Relaxed surfaces of Y3La5O12 (P3m1)

Miller indices refer to the conventional cell with roughly a = 7.6 Å, c = 6.0 Å. A slab's termination, or an adsorbate's site, needn't be the most stable one. Unless it was free, the lattice is the bulk crystal's, which may come from another functional.

A (02-21) slab (20 La, 48 O and 12 Y atoms), relaxed in r2SCAN with the first 34 atoms held:
80
Lattice="7.68 0 0 -3.84 13.7539 0 0 0 26.2771" pbc="T T F"
O 0 13.301 10.849
O 3.84 13.382 10.791
Y 0 5.512 11.545
La 3.84 5.453 11.476
Y -1.947 12.412 11.503
Y 1.947 12.412 11.503
O 0 10.41 11.682
O 3.84 10.571 11.68
O 1.851 3.636 11.784
O 5.829 3.636 11.784
La 3.84 1.806 12.04
La 0 1.857 12.022
La -1.885 8.712 11.987
La 1.885 8.712 11.987
O 1.916 0.61 12.597
O 5.764 0.61 12.597
O 0 7.484 12.603
O 3.84 7.551 12.635
O -1.842 11.758 13.642
O 1.842 11.758 13.642
O 0 4.897 13.702
O 3.84 4.816 13.76
Y 1.893 3.926 14.414
Y 5.787 3.926 14.414
La 3.84 10.722 14.387
Y 0 10.78 14.455
O 3.84 1.925 14.593
O 0 2.086 14.591
O -1.851 8.905 14.695
O 1.851 8.905 14.695
La 1.955 0.227 14.898
La 5.725 0.227 14.898
La 0 7.126 14.933
La 3.84 7.075 14.951
O 1.848 1.264 7.982
O 5.832 1.264 7.982
O 3.84 8.079 8.05
O 0 8.061 8.056
La 3.84 0.187 8.592
Y 0 0.307 8.707
Y -1.925 7.176 8.698
Y 1.925 7.176 8.698
La 1.894 3.416 9.048
La 5.786 3.416 9.048
O 3.84 5.105 8.957
O 0 5.029 9.051
La 0 10.274 9.13
La 3.84 10.323 9.086
O -1.938 11.974 9.055
O 1.938 11.974 9.055
O -1.93 9.12 9.738
O 1.93 9.12 9.738
O 0 2.235 9.759
O 3.84 2.262 9.774
O 1.85 6.552 10.803
O 5.83 6.552 10.803
O 1.91 5.869 15.584
O 5.77 5.869 15.584
O 0 12.727 15.552
O 3.84 12.784 15.681
O 1.957 3.289 16.519
O 5.723 3.289 16.519
O 3.84 10.049 16.642
O 0 10.23 16.56
Y 3.84 2.257 17.182
Y -1.823 9.18 17.185
Y 1.823 9.18 17.185
La 0 2.243 17.252
O 0 7.6 17.445
O 2.174 0.562 17.464
O 5.506 0.562 17.464
O 3.84 7.239 17.462
La 1.982 5.367 17.833
La 5.698 5.367 17.833
La 0 12.353 17.831
La 3.84 12.084 17.895
O 3.84 4.112 18.427
O 0 4.236 18.395
O -1.905 11.007 18.413
O 1.905 11.007 18.413

A (11-20) slab (15 La, 36 O and 9 Y atoms), relaxed in r2SCAN:
60
Lattice="6.0194 0 0 0 13.3021 0 0 0 27.2149" pbc="T T F"
O 3.641 7.762 7.707
O 2.079 5.414 7.903
La 4.465 5.358 7.924
Y 1.554 7.385 8.088
O 5.781 3.574 8.349
O 5.805 6.703 9.459
La 4.338 8.878 9.603
Y 1.484 4.168 9.729
O 1.816 8.825 9.677
O 3.713 11.077 9.688
La 4.632 2.117 9.757
O 2.259 2.163 9.826
O 3.735 4.469 9.858
La 1.437 11.297 9.935
O 0.1 0.021 10.223
O 6.016 3.255 11.527
La 4.549 5.587 11.607
O 1.846 5.67 11.576
O 3.758 7.844 11.564
Y 1.568 1.152 11.654
Y 1.493 7.859 11.747
La 4.573 12.223 11.711
O 3.819 1.114 11.777
O 0.149 10.011 11.77
O 2.121 12.226 11.797
La 4.6 2.199 13.607
O 1.971 2.254 13.607
La 1.463 4.502 13.607
O 3.886 4.55 13.607
O -0.001 6.882 13.607
O 2.106 8.847 13.607
La 4.564 8.885 13.607
O 3.796 11.026 13.607
Y 1.548 11.076 13.607
O 5.975 13.235 13.607
O 3.819 1.114 15.437
O 0.149 10.011 15.445
O 2.121 12.226 15.418
Y 1.493 7.859 15.468
La 4.573 12.223 15.503
Y 1.568 1.152 15.561
La 4.549 5.587 15.608
O 1.846 5.67 15.639
O 6.016 3.255 15.688
O 3.758 7.844 15.651
O 0.1 0.021 16.992
La 1.437 11.297 17.28
O 2.259 2.163 17.389
O 3.735 4.469 17.357
La 4.632 2.117 17.458
Y 1.484 4.168 17.486
O 1.816 8.825 17.538
O 3.713 11.077 17.527
La 4.338 8.878 17.612
O 5.805 6.703 17.756
O 5.781 3.574 18.866
Y 1.554 7.385 19.127
O 2.079 5.414 19.312
La 4.465 5.358 19.291
O 3.641 7.762 19.508

A (01-11) slab (15 La, 36 O and 9 Y atoms), relaxed in r2SCAN with the first 26 atoms held:
60
Lattice="7.68 0 0 -3.84 8.9705 0 0 0 28.9787" pbc="T T F"
O 0 4.914 12.154
O 3.84 4.967 12.207
O 0 7.981 12.233
O 3.84 8.133 12.283
O 3.84 2.015 12.383
O 0 2.111 12.355
Y 1.893 0.961 12.713
Y 5.787 0.961 12.713
La 0 3.819 14.242
La 3.84 3.765 14.242
O 1.916 2.453 14.381
O 5.764 2.453 14.381
O -1.842 8.62 14.524
O 1.842 8.62 14.524
O -1.851 5.579 14.594
O 1.851 5.579 14.594
La 3.84 7.398 14.893
Y 0 7.431 14.976
La 1.955 1.344 16.434
La 5.725 1.344 16.434
O 0 8.953 16.617
O 0 0.036 16.67
O 3.84 3.049 16.696
O 0 3.202 16.746
O 0 6.15 16.818
O 3.84 6.054 16.846
O 0 6.793 8.049
O 3.84 7.406 7.963
O 3.84 4.605 8.208
Y -2.121 6.033 8.328
Y 2.121 6.033 8.328
La 3.84 8.892 9.743
La 0 8.636 9.756
O -1.97 7.455 9.994
O 1.97 7.455 9.994
O -1.738 4.611 10.054
O 1.738 4.611 10.054
O 1.908 1.437 10.236
O 5.772 1.437 10.236
La 3.84 3.356 10.208
Y 0 3.391 10.582
La -1.901 6.263 11.936
La 1.901 6.263 11.936
Y -1.876 5.037 17.088
Y 1.876 5.037 17.088
La 0 7.92 18.618
La 3.84 7.703 18.794
O 2.134 0.822 18.943
O 5.546 0.822 18.943
O 1.982 3.718 18.885
O 5.698 3.718 18.885
O -1.84 6.487 18.908
O 1.84 6.487 18.908
Y 3.84 2.48 19.136
La 0 2.502 19.232
La -2.078 5.081 20.82
La 2.078 5.081 20.82
O 3.84 6.591 20.928
O 3.84 3.621 21.003
O 0 3.971 21.002

A (0001) slab (10 La, 24 O and 6 Y atoms), relaxed in r2SCAN with the first 16 atoms held:
40
Lattice="7.68 0 0 -3.84 6.6511 0 0 0 25.9463" pbc="T T F"
La 3.84 2.217 11.517
Y 0 2.249 11.601
Y -1.893 5.527 11.601
Y 1.893 5.527 11.601
O 1.842 1.064 12.064
O 5.838 1.064 12.064
O 0 4.434 12.107
O 3.84 4.524 12.064
O 0 2.221 13.839
O -1.916 5.54 13.839
O 1.916 5.54 13.839
O 3.84 2.217 13.914
La 1.885 1.088 14.617
La 5.795 1.088 14.617
La 3.84 4.474 14.617
La 0 4.434 14.653
O 0 2.205 7.902
O -1.931 5.549 7.902
O 1.931 5.549 7.902
O 3.84 2.217 8.124
La 1.877 1.083 8.618
La 5.803 1.083 8.618
La 0 4.434 8.62
La 3.84 4.484 8.618
O 0 0 10.042
O -1.816 3.386 10.193
O 1.816 3.386 10.193
O 0 6.531 10.193
O 0 0 15.999
O -1.81 3.389 16.218
O 1.81 3.389 16.218
O 0 6.524 16.218
Y 0 2.27 17.6
Y -1.874 5.516 17.6
Y 1.874 5.516 17.6
La 3.84 2.217 17.68
O 1.831 1.057 18.137
O 5.849 1.057 18.137
O 3.84 4.536 18.137
O 0 4.434 18.291
